Relaxed point defects in AlGeLiO4 (P4122)

Each is one defect in a periodic cell, named by the atoms that it adds and removes. Nearby atoms may have rearranged, and its site needn't be the most stable one. Unless it was free, the lattice is the bulk crystal's, which may come from another functional.

One O vacancy (Al16Ge16Li16O63), relaxed in r2SCANh:
111
Lattice="5.6729 5.6729 -8.0199 5.6729 -5.6729 -8.0199 -5.6729 -5.6729 -8.0199" pbc="T T T"
Al 4.268 -5.673 -22.05
Li 7.007 -4.249 -21.021
O 4.243 -5.831 -20.146
Ge 2.84 -7.068 -20.034
Li 4.25 -4.261 -19.043
O 2.691 -7.095 -18.143
Ge 1.401 -8.518 -18.005
O 5.83 -4.248 -17.951
Ge 7.055 -2.837 -18.045
O 2.682 -4.239 -17.931
Li 4.249 -1.408 -17.035
Li 9.928 -1.409 -17.038
O 7.101 -2.99 -16.153
O 1.362 -8.612 -16.129
O 1.423 -5.512 -16.138
O 1.427 -2.984 -16.143
Ge 2.831 -4.288 -16.041
Al 5.672 -4.294 -16.045
O 4.236 -5.518 -15.942
O 4.247 -2.989 -15.924
Li 7.116 -1.422 -15.055
Li 1.374 -7.06 -15.031
Li 1.408 -1.416 -15.033
O -0.177 -9.909 -14.124
O 5.518 -4.271 -14.135
O -0.165 -4.244 -14.131
O 2.98 -4.244 -14.142
Al 4.412 -0.093 -14.072
Ge -1.414 -8.504 -14.026
Al -1.408 -5.67 -14.024
Al 4.276 -5.692 -14.039
Ge 4.296 -2.872 -14.031
Ge -1.393 -2.839 -14.028
O -0.18 -7.099 -13.922
O 2.946 -7.082 -13.931
O 5.573 -1.495 -13.925
O -0.162 -1.431 -13.931
O 3.016 -1.418 -13.944
O 8.653 -1.437 -13.913
Li 1.403 -4.267 -13.03
Li 7.072 1.414 -13.015
O 4.258 -0.153 -12.176
O -1.449 -8.36 -12.131
O -1.447 -5.823 -12.117
O 4.233 -5.837 -12.132
O -1.429 -2.695 -12.132
O 4.245 -2.696 -12.144
Al -0.019 -7.059 -12.022
Ge 2.824 -7.061 -12.035
Al 0.003 -1.392 -12.038
Ge 2.847 -1.382 -12.048
Al 5.692 -1.422 -12.01
O 1.445 -0.146 -11.953
O 1.416 -8.367 -11.924
O 1.419 -5.833 -11.927
O 1.444 -2.683 -11.937
O 7.12 -2.709 -11.891
O 7.103 -0.167 -11.927
Li -1.446 -4.256 -10.982
Li 4.267 -4.271 -11.022
Li 4.263 1.408 -11.037
O 2.704 -1.424 -10.156
O -2.993 -7.105 -10.119
O 0.149 -7.106 -10.122
O 2.681 -7.108 -10.137
O 0.174 -1.425 -10.145
O 5.826 -1.432 -10.127
Al -4.276 -5.663 -9.982
Al 1.387 -5.673 -10.027
Ge 1.399 -2.837 -10.038
Al 1.401 0.001 -10.033
Al 7.058 -0.002 -10.021
Ge 7.047 2.84 -10.017
O 0.164 -4.24 -9.943
O 2.692 -4.243 -9.92
O 5.822 -4.244 -9.913
O 2.691 1.43 -9.918
O 5.822 1.429 -9.92
O -2.989 -4.236 -9.811
Li -1.398 -1.398 -9.042
Li 4.263 -1.415 -9.018
O -4.291 -5.52 -8.081
O 1.418 -5.51 -8.124
O 1.438 -2.978 -8.142
O 1.43 0.15 -8.128
Al -0.016 -4.26 -8.049
Ge 2.822 -4.283 -8.016
Al 5.65 -4.274 -8.017
O -1.352 -2.941 -7.954
Ge 2.834 1.383 -8.02
Al 5.666 1.39 -8.015
O -1.414 -5.524 -7.882
O 4.221 -5.514 -7.909
O 4.219 -2.979 -7.899
O 4.236 0.155 -7.913
O 4.235 2.69 -7.905
Ge -2.873 -4.252 -7.833
Li 1.387 -1.419 -7.014
O -0.189 -4.265 -6.113
O 2.962 -4.241 -6.116
Ge -1.443 -2.852 -6.062
O 2.973 1.432 -6.123
O -0.186 -1.457 -5.908
O 2.961 -1.426 -5.893
Li 1.41 1.404 -4.997
O -1.472 -2.704 -4.13
Al -0.015 -1.399 -4.008
Ge 2.82 -1.379 -3.996
O 1.418 -2.691 -3.891
O 1.421 -0.155 -3.888
O 0.144 -1.433 -2.098
